Relaxed crystal structures

Zr3TiO8 (I-42m), relaxed in r2SCAN+rVV10:
{"group": "I-42m", "cell": {"a": 5.031, "c": 10.419}, "sites": [["Zr", "2a", 0, 0, 0], ["Zr", "4d", 0, 0.5, 0.25], ["Ti", "2b", 0, 0, 0.5], ["O", "8i", 0.2082, 0.2082, 0.1562], ["O", "8i", 0.2222, 0.2222, 0.4077]]}

Rb3Ta(O2)4 (I-42m), relaxed in r2SCAN+rVV10:
{"group": "I-42m", "cell": {"a": 7.045, "c": 7.845}, "sites": [["Rb", "2a", 0, 0, 0], ["Rb", "4d", 0, 0.5, 0.25], ["Ta", "2b", 0, 0, 0.5], ["O", "8i", 0.1359, 0.1359, 0.3126], ["O", "8i", 0.2059, 0.2059, 0.4811]]}

Cs3Na(O2)4 (I-42m), relaxed in r2SCAN+rVV10:
{"group": "I-42m", "cell": {"a": 7.803, "c": 8.072}, "sites": [["Cs", "2a", 0, 0, 0], ["Cs", "4d", 0, 0.5, 0.25], ["Na", "2b", 0, 0, 0.5], ["O", "8i", 0.1517, 0.1517, 0.3077], ["O", "8i", 0.229, 0.229, 0.4348]]}

Cs3Ta(O2)4 (I-42m), relaxed in r2SCAN+rVV10:
{"group": "I-42m", "cell": {"a": 7.374, "c": 8.145}, "sites": [["Cs", "2a", 0, 0, 0], ["Cs", "4d", 0, 0.5, 0.25], ["Ta", "2b", 0, 0, 0.5], ["O", "8i", 0.1306, 0.1306, 0.3202], ["O", "8i", 0.1968, 0.1968, 0.4827]]}

Rb3Nb(O2)4 (I-42m), relaxed in r2SCAN+rVV10:
{"group": "I-42m", "cell": {"a": 7.048, "c": 7.834}, "sites": [["Rb", "2a", 0, 0, 0], ["Rb", "4d", 0, 0.5, 0.25], ["Nb", "2b", 0, 0, 0.5], ["O", "8i", 0.1363, 0.1363, 0.3123], ["O", "8i", 0.2059, 0.2059, 0.4797]]}

K3Nb(O2)4 (I-42m), relaxed in r2SCAN+rVV10:
{"group": "I-42m", "cell": {"a": 6.771, "c": 7.633}, "sites": [["K", "2a", 0, 0, 0], ["K", "4d", 0, 0.5, 0.25], ["Nb", "2b", 0, 0, 0.5], ["O", "8i", 0.141, 0.141, 0.3064], ["O", "8i", 0.2139, 0.2139, 0.478]]}

Hf3TiO8 (I-42m), relaxed in r2SCAN+rVV10:
{"group": "I-42m", "cell": {"a": 5.001, "c": 10.364}, "sites": [["Hf", "2a", 0, 0, 0], ["Hf", "4d", 0, 0.5, 0.25], ["Ti", "2b", 0, 0, 0.5], ["O", "8i", 0.2087, 0.2087, 0.1564], ["O", "8i", 0.2238, 0.2238, 0.4076]]}

Rb3Na(O2)4 (I-42m), relaxed in r2SCAN+rVV10:
{"group": "I-42m", "cell": {"a": 7.421, "c": 7.873}, "sites": [["Rb", "2a", 0, 0, 0], ["Rb", "4d", 0, 0.5, 0.25], ["Na", "2b", 0, 0, 0.5], ["O", "8i", 0.1548, 0.1548, 0.2928], ["O", "8i", 0.2326, 0.2326, 0.4272]]}
